Relaxed point defects in Cd3O2S (Cc)

Each is one defect in a periodic cell, named by the atoms that it adds and removes. Nearby atoms may have rearranged, and its site needn't be the most stable one. Unless it was free, the lattice is the bulk crystal's, which may come from another functional.

One Cd vacancy (Cd29O20S10), relaxed in r2SCAN:
59
Lattice="-8.5719 0 6.1 7.6608 5.6857 6.1128 -17.1439 11.3713 12.2001" pbc="T T T"
Cd -3.977 1.26 3.307
Cd -0.576 2.481 3.737
O -5.204 2.955 3.887
O 1.451 2.881 4.145
Cd -5.043 3.188 6.123
Cd -1.807 4.549 6.275
O -2.949 2.788 6.923
O 0.311 4.711 6.908
O -6.084 4.794 7.02
Cd 0.117 4.63 9.124
Cd -6.459 4.73 9.107
Cd 0.466 8.152 9.145
Cd -9.325 6.823 9.199
Cd -6.175 8.284 9.152
Cd -12.587 8.178 9.283
Cd -2.905 6.822 9.362
S -10.465 4.591 9.816
O -0.783 6.485 9.892
O -10.487 8.557 9.939
O -4.12 8.585 9.855
S -4.039 4.641 10.012
O -7.292 6.59 10.012
O -13.846 6.554 10.092
O -1.608 9 11.714
Cd -3.897 9.012 12.003
Cd -0.888 6.744 12.054
Cd -7.343 6.573 12.207
Cd -10.25 8.762 12.152
Cd -13.965 6.638 12.347
Cd -16.918 8.935 12.304
Cd -13.662 10.243 12.387
Cd -7.138 10.258 12.535
S -17.759 6.637 12.817
S -11.487 6.73 12.947
S -4.898 6.899 13
O -11.544 10.379 12.986
O -5.017 10.58 13.026
O -18.054 10.683 13.04
O -8.241 8.429 13.06
O -14.835 8.547 13.051
S -8.372 12.287 13.465
Cd -18.236 10.43 15.23
Cd -11.707 10.397 15.162
Cd -5.264 10.482 15.243
Cd -11.356 14.003 15.251
Cd -14.579 12.528 15.533
S -22.26 10.393 15.974
S -15.866 10.409 16.136
O -12.489 12.263 16.063
Cd -8.403 12.295 16.096
O -19.072 12.246 16.212
O -9.36 14.265 16.192
S -9.591 9.826 16.5
Cd -12.512 12.376 18.313
Cd -19.242 12.266 18.443
Cd -15.606 14.318 18.604
Cd -12.506 15.944 18.609
S -23.38 12.451 19.126
O -13.529 14.112 19.261
